Relaxed structures: Fm-3m NbN(100) on Fd-3m ZnFe2O4(100)

4 cells of NbN(100) on 1 of ZnFe2O4(100), with [01-1] along [011]; the film is strained by −4.1% and −4.9% in the plane and +1.9% along its normal. The learned potential PET-MAD placed the film on the substrate, for up to three pairs of terminations. DFT then relaxed up to 6 Å on each side of the interface, with the rest of the substrate held and the rest of the film rigid, and the same atoms of each slab alone.

The interface (22 Fe, 24 N, 24 Nb, 44 O and 11 Zn atoms), relaxed in r2SCAN+rVV10:
125
Lattice="5.9471 0 0 0.0505 5.9469 0 0 0 50.4" pbc="T T F"
O 2.833 0.413 6.781
O 0.044 2.355 7.162
Fe 1.44 1.313 7.25
Zn 3.919 0.043 8.246
Fe 5.912 2.979 8.96
O 1.471 4.22 9.089
O 1.556 1.571 9.179
O 4.395 4.32 9.153
O 4.347 1.673 9.279
Fe 2.866 3.001 9.378
Zn 1.523 5.821 10.215
O 5.792 2.979 11.072
Fe 4.482 1.505 11.23
O 3.14 3.012 11.25
Fe 4.521 4.459 11.226
O 3.18 5.935 11.308
O 5.84 5.939 11.303
Zn 1.432 2.974 12.245
O 4.468 1.364 13.194
O 4.503 4.583 13.194
Fe 0 0 13.277
Fe 2.974 0 13.277
O 1.495 1.364 13.361
O 1.529 4.583 13.361
Zn 4.486 2.973 14.324
O 0.123 0.004 15.287
O 2.901 5.943 15.287
Fe 1.499 1.487 15.371
Fe 1.525 4.46 15.371
O 0.148 2.977 15.455
O 2.876 2.97 15.455
Zn 4.46 0 16.418
O 1.504 1.609 17.381
O 1.52 4.338 17.381
O 4.478 1.609 17.549
Fe 0.025 2.973 17.465
Fe 2.999 2.973 17.465
O 4.494 4.338 17.549
Zn 1.487 0 18.512
O 3.122 2.977 19.475
O 5.85 2.97 19.475
O 3.096 0.004 19.642
Fe 4.473 1.487 19.559
Fe 4.498 4.46 19.559
O 5.875 5.943 19.642
Zn 1.512 2.973 20.605
O 4.468 1.364 21.569
O 4.503 4.583 21.569
Fe 0 0 21.652
Fe 2.974 0 21.652
O 1.495 1.364 21.736
O 1.529 4.583 21.736
Zn 4.486 2.973 22.699
O 0.123 0.004 23.662
Fe 1.499 1.487 23.746
Fe 1.525 4.46 23.746
O 2.901 5.943 23.662
O 0.148 2.977 23.83
O 2.876 2.97 23.83
Zn 4.461 0.013 24.76
O 1.531 1.618 25.762
O 1.524 4.312 25.759
Fe 3.018 2.974 25.863
Fe 5.963 2.979 25.884
O 4.493 4.359 25.905
O 4.482 1.57 25.977
Zn 1.568 5.933 26.747
O 5.867 2.948 27.907
O 3.163 3.012 27.9
Fe 4.536 4.517 27.873
Fe 4.489 1.47 27.957
O 3.077 5.939 28.143
O 5.96 5.901 28.136
Zn 1.54 2.693 29.036
Fe 1.501 0.15 29.371
O 4.485 1.584 29.929
O 1.545 4.308 30.169
Nb 4.493 1.605 31.672
Nb 1.547 4.605 32.024
N 3.086 0.139 32.319
N 5.87 0.137 32.329
Nb 1.514 1.513 32.343
N 3.07 3.006 32.316
N 5.936 3.013 32.306
Nb 4.513 4.546 32.611
Nb 0.072 0.132 34.526
Nb 2.94 0.133 34.531
Nb 0.104 3.097 34.512
Nb 2.959 3.097 34.508
N 4.517 4.582 34.769
N 4.491 1.607 34.947
N 1.519 1.622 35.113
N 1.543 4.59 35.193
N 0.004 0.125 37.026
N 3.007 0.123 37.022
N 0.028 3.105 37.036
N 3.032 3.107 37.042
Nb 1.519 1.615 37.31
Nb 4.49 1.614 37.307
Nb 1.542 4.587 37.314
Nb 4.518 4.59 37.366
Nb 0.018 0.124 39.472
Nb 2.992 0.124 39.472
N 1.518 1.61 39.473
N 4.491 1.61 39.473
Nb 0.044 3.098 39.472
Nb 3.017 3.098 39.472
N 1.543 4.583 39.473
N 4.517 4.583 39.473
N 0.02 0.122 41.666
N 2.993 0.122 41.666
N 0.045 3.096 41.666
N 3.018 3.096 41.666
Nb 1.518 1.61 41.941
Nb 4.492 1.61 41.941
Nb 1.544 4.583 41.941
Nb 4.517 4.583 41.941
Nb 0.025 0.115 43.873
Nb 2.998 0.115 43.873
Nb 0.05 3.089 43.873
Nb 3.024 3.089 43.873
N 1.524 1.603 44.202
N 4.498 1.603 44.202
N 1.55 4.577 44.202
N 4.523 4.577 44.202

The strained slab of Fm-3m NbN(100) alone (24 N and 24 Nb atoms), relaxed in r2SCAN+rVV10:
48
Lattice="5.9471 0 0 0.0505 5.9469 0 0 0 25.6" pbc="T T F"
N 2.971 0.052 6.486
N 5.945 0.052 6.485
N 2.996 3.026 6.485
N 5.97 3.026 6.484
Nb 1.497 1.54 6.9
Nb 4.47 1.538 6.9
Nb 1.521 4.512 6.9
Nb 4.497 4.513 6.9
Nb 2.971 0.052 8.897
Nb 5.945 0.052 8.897
Nb 2.997 3.025 8.897
Nb 5.97 3.025 8.897
N 1.497 1.539 9.128
N 4.471 1.538 9.128
N 1.522 4.512 9.128
N 4.496 4.512 9.128
N 2.971 0.051 11.093
N 5.945 0.052 11.092
N 2.997 3.025 11.093
N 5.97 3.025 11.092
Nb 1.496 1.537 11.7
Nb 4.472 1.539 11.7
Nb 1.523 4.512 11.7
Nb 4.496 4.511 11.7
Nb 2.971 0.053 13.912
Nb 5.945 0.053 13.912
N 1.497 1.539 13.914
N 4.471 1.539 13.914
Nb 2.996 3.027 13.912
Nb 5.97 3.027 13.912
N 1.522 4.513 13.914
N 4.496 4.513 13.914
N 2.972 0.051 16.107
N 5.946 0.051 16.107
N 2.998 3.025 16.107
N 5.971 3.025 16.107
Nb 1.498 1.539 16.381
Nb 4.471 1.539 16.381
Nb 1.523 4.513 16.381
Nb 4.497 4.513 16.381
Nb 0.004 0.044 18.314
Nb 2.978 0.044 18.314
Nb 0.029 3.018 18.314
Nb 3.003 3.018 18.314
N 1.504 1.533 18.642
N 4.477 1.533 18.642
N 1.529 4.506 18.642
N 4.503 4.506 18.642

The interface (22 Fe, 24 N, 24 Nb, 44 O and 11 Zn atoms), relaxed in r2SCAN+rVV10:
125
Lattice="5.9471 0 0 0.0505 5.9469 0 0 0 50.4" pbc="T T F"
O 5.778 0.849 6.842
O 3 5.7 6.856
Fe 1.456 0.475 7.211
Zn 4.453 0.049 7.899
O 1.553 1.63 8.936
O 1.465 4.218 8.996
Fe 0.049 2.93 9.139
O 4.504 4.283 9.103
O 4.436 1.71 9.168
Fe 2.948 3.03 9.174
Zn 1.542 5.878 10.106
Fe 4.457 1.495 11.137
O 3.144 3.003 11.098
O 5.821 2.955 11.081
Fe 4.516 4.465 11.121
O 3.123 0.002 11.208
O 5.849 5.944 11.205
Zn 1.504 2.974 12.18
O 4.468 1.364 13.101
O 4.503 4.583 13.101
Fe 0 0 13.185
Fe 2.974 0 13.185
O 1.495 1.364 13.269
O 1.529 4.583 13.269
Zn 4.486 2.973 14.232
O 0.123 0.004 15.195
O 2.901 5.943 15.195
Fe 1.499 1.487 15.279
Fe 1.525 4.46 15.279
O 0.148 2.977 15.363
O 2.876 2.97 15.363
Zn 4.46 0 16.326
O 1.504 1.609 17.289
O 1.52 4.338 17.289
Fe 0.025 2.973 17.372
Fe 2.999 2.973 17.372
O 4.478 1.609 17.456
O 4.494 4.338 17.456
Zn 1.487 0 18.419
O 3.122 2.977 19.382
O 5.85 2.97 19.382
Fe 4.473 1.487 19.466
Fe 4.498 4.46 19.466
O 3.096 0.004 19.55
O 5.875 5.943 19.55
Zn 1.512 2.973 20.513
O 4.468 1.364 21.476
O 4.503 4.583 21.476
Fe 0 0 21.56
Fe 2.974 0 21.56
O 1.495 1.364 21.644
O 1.529 4.583 21.644
Zn 4.486 2.973 22.607
O 0.123 0.004 23.57
O 2.901 5.943 23.57
Fe 1.499 1.487 23.654
O 0.148 2.977 23.737
O 2.876 2.97 23.737
Fe 1.525 4.46 23.654
Zn 4.463 0.038 24.659
O 1.511 1.614 25.698
Fe 3.004 2.969 25.743
O 1.498 4.337 25.684
O 4.503 1.623 25.813
Fe 0.032 2.951 25.769
O 4.494 4.369 25.781
Zn 1.578 5.938 26.784
Fe 4.443 4.588 27.688
Fe 4.327 1.509 27.821
O 5.746 3.019 27.827
O 3.13 3.087 27.8
O 3.148 0.041 27.902
O 5.89 5.943 27.971
Zn 1.476 3.109 28.797
Fe 0.5 0.194 29.716
O 1.572 1.653 30.075
O 1.53 4.546 30.078
N 0.095 0.11 31.84
N 3.161 0.107 31.89
N 3.193 3.087 31.941
Nb 1.701 4.562 32.029
Nb 1.675 1.618 32.079
N 0.153 3.086 32.083
Nb 4.605 1.574 32.256
Nb 4.627 4.577 32.285
Nb 0.2 0.121 34.222
Nb 3.135 0.122 34.234
Nb 0.233 3.081 34.269
Nb 3.155 3.084 34.258
N 4.66 1.614 34.511
N 1.7 4.57 34.534
N 4.684 4.566 34.496
N 1.677 1.606 34.575
N 0.18 0.113 36.444
N 3.172 0.113 36.403
N 3.19 3.093 36.502
N 0.207 3.091 36.707
Nb 1.706 1.57 37.011
Nb 4.636 1.569 37.029
Nb 1.733 4.611 37.02
Nb 4.663 4.608 37.029
Nb 0.192 0.117 39.196
Nb 3.166 0.117 39.196
N 1.692 1.603 39.197
N 4.665 1.603 39.197
Nb 0.218 3.091 39.196
Nb 3.191 3.091 39.196
N 1.717 4.577 39.197
N 4.691 4.577 39.197
N 0.194 0.116 41.39
N 3.167 0.116 41.39
N 0.219 3.089 41.39
N 3.193 3.089 41.39
Nb 1.693 1.603 41.665
Nb 4.666 1.603 41.665
Nb 1.718 4.577 41.665
Nb 4.691 4.577 41.665
Nb 0.199 0.108 43.597
Nb 3.172 0.108 43.597
Nb 0.224 3.082 43.597
Nb 3.198 3.082 43.597
N 1.699 1.597 43.926
N 4.672 1.597 43.926
N 1.724 4.57 43.926
N 4.697 4.57 43.926

The slab of Fd-3m ZnFe2O4(100) alone (22 Fe, 44 O and 11 Zn atoms), relaxed in r2SCAN+rVV10:
77
Lattice="5.9471 0 0 0.0505 5.9469 0 0 0 38.4" pbc="T T F"
O 5.778 0.849 7.624
O 3 5.7 7.638
Fe 1.456 0.475 7.993
Zn 4.453 0.049 8.681
O 1.553 1.63 9.718
O 1.465 4.218 9.777
Fe 0.049 2.93 9.921
O 4.504 4.283 9.885
O 4.436 1.71 9.95
Fe 2.948 3.03 9.956
Zn 1.542 5.878 10.887
Fe 4.457 1.495 11.918
O 3.144 3.003 11.88
O 5.821 2.955 11.863
Fe 4.516 4.465 11.902
O 3.123 0.002 11.989
O 5.849 5.944 11.987
Zn 1.504 2.974 12.962
O 4.468 1.364 13.883
O 4.503 4.583 13.883
Fe 0 0 13.967
Fe 2.974 0 13.967
O 1.495 1.364 14.051
O 1.529 4.583 14.051
Zn 4.486 2.973 15.014
O 0.123 0.004 15.977
O 2.901 5.943 15.977
Fe 1.499 1.487 16.06
O 0.148 2.977 16.144
O 2.876 2.97 16.144
Fe 1.525 4.46 16.06
Zn 4.46 0 17.107
O 1.504 1.609 18.07
O 1.52 4.338 18.07
O 4.478 1.609 18.238
Fe 0.025 2.973 18.154
Fe 2.999 2.973 18.154
O 4.494 4.338 18.238
Zn 1.487 0 19.201
Fe 4.473 1.487 20.248
O 3.122 2.977 20.164
O 5.85 2.97 20.164
Fe 4.498 4.46 20.248
O 3.096 0.004 20.332
O 5.875 5.943 20.332
Zn 1.512 2.973 21.295
Fe 0 0 22.341
Fe 2.974 0 22.341
O 4.468 1.364 22.258
O 4.503 4.583 22.258
O 1.495 1.364 22.425
O 1.529 4.583 22.425
Zn 4.486 2.973 23.388
O 0.123 0.004 24.351
Fe 1.499 1.487 24.435
Fe 1.525 4.46 24.435
O 2.901 5.943 24.351
O 0.148 2.977 24.519
O 2.876 2.97 24.519
Zn 4.46 0.006 25.441
O 1.5 4.319 26.447
O 1.502 1.626 26.456
O 4.478 1.592 26.603
Fe 3.001 2.967 26.579
Fe 5.963 2.971 26.561
O 4.483 4.366 26.609
Zn 1.512 5.939 27.438
Fe 4.457 1.485 28.575
O 3.144 3.022 28.616
O 5.786 2.984 28.583
Fe 4.485 4.553 28.558
O 3.049 0.011 28.773
O 5.892 5.928 28.761
Zn 1.494 3.016 29.811
Fe 1.476 0.064 30.078
O 1.341 1.535 30.939
O 1.513 4.521 30.912
